Relaxed surfaces of NiV2O6 (C2/m)

Miller indices refer to the conventional cell with roughly a = 9.2 Å, b = 3.5 Å, c = 6.5 Å, beta = 111.8°. A slab's termination, or an adsorbate's site, needn't be the most stable one. Unless it was free, the lattice is the bulk crystal's, which may come from another functional.

A (001) slab (2 Ni, 12 O and 4 V atoms), relaxed in r2SCAN+rVV10+U with the first 6 atoms held:
18
Lattice="3.4366 0 0 -1.7183 4.6085 0 0 0 25.9358" pbc="T T F"
O 1.718 1.032 11.631
V 0 4.016 12.028
O 1.718 3.777 12.596
O 0 2.333 13.34
V 1.718 2.095 13.908
O 1.718 0.47 14.304
O 1.718 0.294 7.155
V 0 0.048 7.814
O 1.718 3.093 8.285
O 0 0.966 9.219
Ni 1.718 2.038 9.935
O 0 3.164 10.59
O 1.718 2.947 15.346
Ni 0 4.072 16.001
O 0 0.536 16.717
O 0 3.017 17.651
V 0 1.454 18.122
O 1.718 1.207 18.78

A (001) slab (4 Ni, 24 O and 8 V atoms), relaxed in r2SCAN+rVV10+U with the first 22 atoms held:
36
Lattice="3.4366 0 0 -1.7183 4.6085 0 0 0 38.0552" pbc="T T F"
V 0 4.016 12.028
O 1.718 3.777 12.596
O 0 2.333 13.34
V 1.718 2.095 13.908
O 1.718 0.47 14.304
O 1.718 2.944 15.35
Ni 0 4.074 15.998
O 0 0.595 16.645
O 0 3.069 17.691
V 0 1.445 18.088
O 1.718 1.206 18.656
O 1.718 4.37 19.399
V 0 4.131 19.967
O 0 2.507 20.364
O 1.718 0.373 21.41
Ni 0 1.502 22.057
O 1.718 2.632 22.705
O 0 0.497 23.751
V 1.718 3.481 24.148
O 0 3.243 24.715
O 1.718 1.799 25.459
V 0 1.56 26.027
O 1.718 0.295 7.148
V 0 0.049 7.806
O 1.718 3.095 8.279
O 0 0.968 9.21
Ni 1.718 2.04 9.928
O 0 3.16 10.592
O 1.718 1.028 11.617
O 1.718 4.548 26.438
O 0 2.416 27.463
Ni 1.718 3.536 28.127
O 0 4.608 28.845
O 1.718 2.481 29.776
V 1.718 0.918 30.249
O 0 0.672 30.907
